Relaxed structures from a DFT study of these cases:
- a Si dangling bond (backed by two N and one O) with added Cl near the interface of SiO2 on Si3N4
- a Si dangling bond (backed by two N and one O) near the interface of SiO2 on Si3N4

They can include metastable forms and reference structures, such as a clean host or a free molecule. Learned potentials proposed many of the starting structures, and made any amorphous part.

A periodic cell (ClH10N81O75Si97), relaxed in r2SCAN:
264
Lattice="11.3 0 0 0 11.3 0 0.0291 0.0511 25.4063" pbc="T T T"
Si 6.864 8.639 0.239
O 6.298 10.161 0.156
O 9.017 5.864 0.343
N 1.787 6.47 0.332
Si 3.205 9.732 0.314
N 10.71 7.86 0.415
O 10.49 10.574 0.391
Si 9.508 2.162 0.73
O 10.975 2.827 0.784
O 5.007 5.925 0.764
N 4.178 8.364 0.814
N 1.663 9.266 0.876
Si 1.104 1.978 0.992
Si 6.125 4.788 1.06
N 3.763 11.149 1.097
Si 3.453 3.821 1.298
Si 5.496 10.914 1.302
N 8.251 3.07 1.35
Si 10.008 6.598 1.389
O 2.489 2.551 1.611
N 6.244 1.035 1.674
N 5.065 3.507 1.707
N 6.623 7.973 1.824
N 9.224 0.839 1.934
Si 10.599 11.112 1.945
N 11.202 5.479 1.983
Si 1.522 6.121 1.952
N 0.652 0.89 2.213
Si 7.734 1.577 2.179
N 2.72 4.959 2.329
N 7.094 5.285 2.422
Si 5.02 8.411 2.373
Si 1.298 9.178 2.576
Si 5.479 2.173 2.742
Si 8.007 3.901 2.838
N 5.185 10.048 2.814
Si 7.387 6.927 2.942
N 9.147 7.095 2.884
N 10.98 9.75 2.896
Si 3.738 11.016 2.892
H 10.269 9.028 2.965
N 1.47 7.528 3.066
N 7.023 2.571 3.471
Si 10.972 4.61 3.451
H 3.633 6.856 3.461
N 2.366 10.178 3.515
N 4.269 1.271 3.634
N 0.876 3.425 3.731
N 9.484 3.837 3.746
N 4.399 7.473 3.684
Si 0.708 1.697 3.827
Si 2.383 4.242 3.845
H 9.729 1.863 4.104
N 10.471 1.282 4.461
Si 9.652 6.716 4.527
N 11.155 5.991 4.633
N 6.824 7.378 4.577
N 2.414 5.664 4.733
Si 1.339 6.913 4.72
N 1.944 1.137 4.915
N 3.427 3.52 4.995
Si 3.507 1.857 5.118
N 8.433 5.547 5.112
Si 1.882 10.708 5.104
H 7.413 2.468 5.228
Si 5.24 7.202 5.156
Si 9.036 4.018 5.471
N 0.321 10.398 5.683
Si 10.283 0.304 5.789
N 9.266 7.774 5.843
Si 7.784 6.841 5.921
N 8.077 2.703 5.978
Si 3.305 4.983 5.964
N 4.867 5.658 6.021
N 1.846 7.695 6.21
N 3.072 10.138 6.236
N 8.918 10.677 6.278
H 10.854 5.008 6.388
H 5.555 10.673 6.411
N 5.063 8.269 6.553
N 4.172 1.528 6.689
N 10.174 4.312 6.671
Si 3.352 8.517 6.794
Si 9.295 9.077 6.896
Si 4.284 11.124 6.968
N 10.736 0.849 7.322
N 2.277 5.164 7.377
Si 5.794 5.265 7.435
N 7.005 6.549 7.399
Si 0.358 10.633 7.389
Si 7.475 2.484 7.564
N 6.066 3.537 7.653
Si 1.823 6.789 7.743
N 7.698 9.155 7.751
Si 7.986 10.892 7.757
N 6.801 0.864 7.923
Si 6.329 8.131 7.856
N 10.758 9.28 7.96
Si 4.677 2.545 8.091
N 1.636 0.202 8.153
N 0.588 3.154 8.28
Si 10.255 3.794 8.26
N 3.163 7.685 8.324
Si 0.535 1.49 8.416
N 8.931 2.713 8.523
Si 1.96 4.06 8.64
N 4.223 10.836 8.697
N 3.269 3.084 8.888
N 4.903 5.54 8.852
N 0.582 6.945 8.951
Si 5.668 0.366 9.241
N 8.883 11.166 9.198
Si 0.24 8.601 9.311
Si 4.295 7.014 9.444
Si 2.603 10.961 9.441
N 5.616 8.145 9.467
Si 9.41 1.463 9.606
N 10.222 4.853 9.609
H 5.273 4.981 9.613
N 5.104 1.855 9.714
N 1.699 9.542 9.877
N 11.095 1.266 9.98
N 1.711 4.824 10.176
H 9.377 4.816 10.16
Si 0.248 5.735 10.22
N 6.473 10.645 10.303
Si 3.577 2.295 10.426
N 2.424 0.989 10.678
Si 8.058 11.175 10.688
Si 5.866 9.138 10.848
N 10.905 8.685 10.902
N 8.442 1.577 11.001
N 3.862 6.498 11.038
H 8.796 7.049 11.063
Si 0.659 0.86 11.381
Si 2.931 5.022 11.361
Si 1.178 9.212 11.477
N 3.69 3.483 11.714
Si 9.976 7.543 11.784
N 11.169 6.251 11.854
O 7.038 8.739 11.938
N 4.463 9.187 11.912
N 8.712 10.747 12.241
Si 3.768 7.645 12.321
N 0.954 10.677 12.288
N 2.039 8.013 12.412
Si 9.093 1.161 12.508
N 10.792 1.598 12.601
O 2.237 5.416 12.792
O 5.645 4.755 12.917
Si 1.155 6.614 12.949
Si 7.435 9.94 13.009
N 6.092 11.073 13.039
Si 4.567 3.554 13.248
N 9.633 8.175 13.338
Si 4.608 10.26 13.317
H 10.199 8.998 13.525
O 3.264 11.151 13.534
O 5.446 2.259 13.592
O 8.07 1.617 13.71
N 4.672 7.058 13.75
Si 1.704 10.757 13.815
Si 6.035 5.975 13.91
O 7.483 6.767 13.904
Si 6.524 1.146 13.974
Si 0.15 1.912 14.123
O 1.282 3.056 14.117
O 0.84 6.884 14.529
Si 8.432 7.962 14.538
O 0.899 0.566 14.641
O 3.651 3.772 14.615
O 1.537 9.43 14.69
N 7.571 9.452 14.659
N 4.844 9.552 14.897
O 10.332 2.31 15.197
Si 4.527 7.92 15.243
O 6.22 5.167 15.318
Si 2.285 3.3 15.383
O 6.384 0.532 15.486
Si 1.542 8.022 15.469
Si 6.28 10.19 15.639
O 3.062 7.618 15.836
O 9.137 7.804 15.982
O 2.451 1.887 16.219
O 5.653 7.408 16.322
O 1.53 4.369 16.398
Si 6.357 5.98 16.707
Si 10.27 2.057 16.787
O 10.516 5.805 16.8
O 0.834 8.249 16.895
O 8.753 1.627 17.062
O 0.094 0.998 17.244
Si 9.328 6.807 17.238
O 6.142 9.943 17.246
Si 1.702 0.925 17.35
O 7.85 6.115 17.33
Si 0.244 4.696 17.378
O 1.976 10.603 17.461
O 10.619 3.397 17.594
O 5.501 5.143 17.749
Si 1.238 9.283 18.095
O 4.716 2.806 18.354
Si 7.995 1.789 18.471
O 6.842 0.717 18.622
O 7.312 3.257 18.599
Si 5.838 10.785 18.605
O 2.277 1.606 18.709
Si 5.835 3.919 18.735
O 9.707 7.512 18.665
O 11.115 9.722 18.742
O 4.383 0.178 18.755
O 0.678 5.185 18.843
Si 3.844 1.668 19.112
O 2.144 8.457 19.185
Si 10.002 8.857 19.549
O 9.115 1.397 19.562
O 8.574 9.575 19.76
O 6.051 9.881 19.938
O 5.763 4.632 20.179
O 3.879 6.602 20.188
Si 0.791 5.039 20.448
Si 2.556 7.52 20.464
O 3.947 2.145 20.652
O 1.876 3.86 20.676
Si 7.396 9.882 20.848
O 1.361 6.497 20.91
Si 9.026 1.024 21.133
Si 4.865 5.64 21.07
O 10.615 8.77 21.064
O 10.699 4.638 21.223
O 7.712 0.081 21.441
Si 3.153 3.28 21.482
O 10.279 0.102 21.575
O 2.922 8.492 21.72
O 9.009 2.52 21.764
O 4.006 4.58 21.957
O 5.818 6.568 21.964
O 7.284 8.765 22.022
Si 10.855 9.996 22.135
Si 10.058 3.614 22.347
O 1.137 10.286 22.364
O 2.658 2.488 22.775
O 11.277 2.718 22.907
Si 6.819 7.446 22.872
Si 2.201 9.222 22.96
O 8.097 6.532 23.285
O 10.152 9.521 23.51
Si 1.386 2.944 23.627
O 9.316 4.356 23.591
O 1.436 4.625 23.73
O 1.281 8.156 23.778
O 3.667 6.561 23.988
O 3.223 9.84 24.07
Cl 8.887 1.381 24.403
Si 8.336 5.364 24.398
N 6.098 7.814 24.383
Si 2.532 5.51 24.556
O 1.484 1.861 24.839
O 6.933 4.75 25
Si 4.698 7.175 25.12
Si 9.955 9.281 25.093
O 3.356 4.249 25.158
O 8.434 8.885 25.333
Si 1.067 7.99 25.37

A periodic cell (ClH10N81O75Si97), relaxed in HSE06:
264
Lattice="11.3 0 0 0 11.3 0 0.0291 0.0511 25.4063" pbc="T T T"
O 6.292 10.152 0.169
O 9.023 5.856 0.343
Si 6.852 8.631 0.251
Si 3.201 9.72 0.324
N 1.778 6.466 0.353
N 10.704 7.857 0.437
O 10.471 10.564 0.407
Si 9.505 2.159 0.755
O 10.967 2.827 0.808
O 5.008 5.911 0.772
N 4.177 8.357 0.823
N 1.66 9.258 0.891
Si 1.096 1.986 1.009
Si 6.126 4.774 1.069
N 3.759 11.137 1.109
Si 3.449 3.819 1.314
Si 5.489 10.901 1.316
N 8.24 3.062 1.368
Si 10 6.59 1.4
O 2.481 2.553 1.631
N 6.239 1.021 1.692
N 5.061 3.498 1.717
N 6.612 7.962 1.833
N 9.221 0.841 1.95
N 11.193 5.477 2.002
Si 1.511 6.118 1.972
Si 10.593 11.11 1.956
N 0.646 0.886 2.22
Si 7.727 1.571 2.192
N 2.71 4.955 2.342
N 7.089 5.276 2.43
Si 5.014 8.404 2.383
Si 1.29 9.176 2.588
Si 5.472 2.163 2.749
N 5.175 10.039 2.824
Si 7.996 3.893 2.855
Si 7.378 6.915 2.95
N 9.136 7.087 2.889
N 10.975 9.748 2.905
Si 3.73 11.009 2.9
H 10.265 9.027 2.969
N 1.458 7.525 3.081
N 7.014 2.561 3.482
Si 10.961 4.608 3.468
H 3.622 6.849 3.467
N 2.358 10.175 3.525
N 4.261 1.264 3.641
N 0.861 3.417 3.737
N 4.387 7.466 3.691
Si 0.699 1.689 3.832
N 9.474 3.833 3.761
Si 2.366 4.231 3.851
H 9.729 1.873 4.122
N 10.463 1.276 4.466
Si 9.636 6.707 4.529
N 11.142 5.987 4.645
N 6.809 7.37 4.577
N 2.397 5.653 4.737
Si 1.328 6.906 4.728
N 1.936 1.13 4.917
N 3.41 3.513 5.001
Si 3.497 1.851 5.12
N 8.416 5.545 5.11
Si 1.872 10.706 5.112
H 7.407 2.467 5.227
Si 5.228 7.19 5.159
Si 9.022 4.02 5.481
N 0.309 10.399 5.691
Si 10.274 0.299 5.793
N 9.248 7.77 5.84
Si 7.769 6.842 5.919
N 8.063 2.705 5.982
Si 3.293 4.977 5.965
N 4.854 5.65 6.02
N 1.844 7.683 6.215
N 3.057 10.13 6.245
N 8.909 10.672 6.278
H 10.821 5.027 6.398
H 5.539 10.657 6.43
N 5.049 8.261 6.551
N 4.162 1.52 6.69
N 10.152 4.324 6.683
Si 3.341 8.51 6.797
Si 9.281 9.073 6.893
Si 4.266 11.118 6.976
N 10.715 0.84 7.332
N 2.272 5.158 7.378
Si 5.781 5.26 7.432
N 6.988 6.545 7.393
Si 0.337 10.627 7.395
Si 7.461 2.481 7.566
N 6.053 3.532 7.654
Si 1.821 6.78 7.746
N 7.68 9.15 7.734
Si 6.313 8.125 7.847
Si 7.968 10.885 7.75
N 6.785 0.861 7.92
N 10.742 9.269 7.958
N 1.62 0.199 8.145
Si 4.667 2.535 8.09
N 0.576 3.15 8.278
Si 10.243 3.791 8.265
N 3.156 7.68 8.326
Si 0.523 1.486 8.416
N 8.92 2.708 8.522
Si 1.949 4.054 8.637
N 4.204 10.834 8.702
N 4.896 5.534 8.849
N 3.257 3.077 8.883
N 0.578 6.937 8.946
Si 5.652 0.36 9.236
N 8.866 11.151 9.188
Si 0.231 8.591 9.304
Si 4.291 7.007 9.439
Si 2.583 10.961 9.434
N 5.61 8.138 9.459
Si 9.403 1.444 9.586
N 10.215 4.851 9.611
H 5.269 4.977 9.608
N 5.085 1.848 9.708
N 1.683 9.539 9.864
N 11.082 1.252 9.972
N 1.706 4.822 10.17
H 9.38 4.804 10.175
Si 0.245 5.732 10.214
N 6.459 10.639 10.295
Si 3.558 2.289 10.417
N 2.401 0.987 10.668
Si 8.043 11.169 10.678
Si 5.864 9.129 10.839
N 10.903 8.67 10.896
N 8.436 1.563 10.983
N 3.861 6.486 11.03
H 8.798 7.029 11.054
Si 0.648 0.846 11.37
Si 2.927 5.016 11.352
Si 1.172 9.201 11.464
N 3.676 3.473 11.707
N 11.171 6.245 11.85
Si 9.973 7.53 11.778
O 7.045 8.734 11.916
N 4.469 9.164 11.907
N 8.705 10.742 12.227
Si 3.766 7.629 12.314
N 0.949 10.666 12.273
N 2.041 8.009 12.399
Si 9.086 1.153 12.49
N 10.788 1.581 12.588
O 2.239 5.416 12.781
O 5.624 4.737 12.923
Si 1.157 6.613 12.938
Si 7.436 9.927 12.995
N 6.09 11.054 13.025
Si 4.547 3.534 13.242
N 9.616 8.165 13.326
Si 4.612 10.235 13.306
H 10.182 8.983 13.519
O 3.267 11.12 13.51
O 5.428 2.239 13.575
O 8.053 1.616 13.679
N 4.665 7.044 13.744
Si 1.707 10.743 13.794
Si 6.023 5.959 13.907
O 7.467 6.753 13.892
Si 6.516 1.134 13.95
Si 0.137 1.89 14.114
O 1.235 3.065 14.14
O 0.843 6.887 14.516
Si 8.417 7.944 14.524
O 0.923 0.564 14.616
O 3.625 3.74 14.604
N 7.566 9.438 14.645
O 1.528 9.425 14.677
N 4.847 9.537 14.884
O 10.298 2.232 15.18
Si 4.525 7.908 15.234
O 6.215 5.157 15.313
Si 2.261 3.294 15.387
O 6.385 0.522 15.461
Si 1.542 8.023 15.459
Si 6.278 10.184 15.621
O 3.059 7.618 15.822
O 9.117 7.78 15.968
O 2.426 1.888 16.229
O 5.643 7.391 16.316
O 1.528 4.374 16.402
Si 6.349 5.967 16.702
Si 10.256 2.03 16.775
O 10.51 5.809 16.813
O 0.842 8.252 16.887
O 8.747 1.608 17.08
Si 9.312 6.801 17.236
O 6.134 9.949 17.229
O 0.087 0.989 17.251
O 7.838 6.106 17.327
Si 1.693 0.919 17.36
Si 0.232 4.687 17.369
O 10.604 3.389 17.539
O 1.965 10.599 17.475
O 5.498 5.12 17.738
Si 1.235 9.272 18.099
O 4.71 2.8 18.381
Si 7.989 1.778 18.485
O 6.84 0.704 18.626
O 7.305 3.243 18.61
Si 5.835 10.777 18.597
O 2.277 1.594 18.715
Si 5.833 3.912 18.741
O 9.679 7.513 18.66
O 11.111 9.695 18.749
O 4.385 0.173 18.758
O 0.657 5.136 18.845
Si 3.839 1.655 19.125
O 2.142 8.447 19.186
O 9.101 1.393 19.582
Si 9.989 8.846 19.554
O 8.565 9.566 19.771
O 6.048 9.867 19.925
O 5.767 4.645 20.171
O 3.872 6.602 20.203
Si 0.781 5.018 20.448
Si 2.543 7.511 20.466
O 3.929 2.123 20.667
O 1.87 3.849 20.69
Si 7.382 9.871 20.848
O 1.347 6.482 20.886
Si 9.012 1.009 21.148
Si 4.863 5.636 21.071
O 10.596 8.761 21.072
O 10.691 4.622 21.226
O 7.696 0.067 21.446
Si 3.146 3.269 21.491
O 10.258 0.082 21.594
O 2.89 8.478 21.729
O 9.008 2.502 21.785
O 4.011 4.564 21.945
O 5.808 6.558 21.975
O 7.26 8.756 22.021
Si 10.836 9.978 22.149
Si 10.051 3.606 22.356
O 1.117 10.268 22.379
O 2.654 2.492 22.792
O 11.275 2.728 22.926
Si 6.806 7.44 22.878
Si 2.183 9.209 22.975
O 8.082 6.528 23.295
O 10.141 9.503 23.527
Si 1.384 2.954 23.643
O 9.302 4.358 23.585
O 1.437 4.629 23.748
O 1.27 8.146 23.8
O 3.66 6.553 24.013
O 3.205 9.828 24.082
Cl 8.885 1.392 24.428
Si 8.33 5.36 24.403
N 6.091 7.808 24.393
Si 2.526 5.508 24.581
O 1.478 1.88 24.858
O 6.936 4.742 25.013
Si 4.697 7.164 25.136
Si 9.943 9.271 25.11
O 3.345 4.244 25.178
Si 1.059 7.985 25.39
O 8.424 8.874 25.353
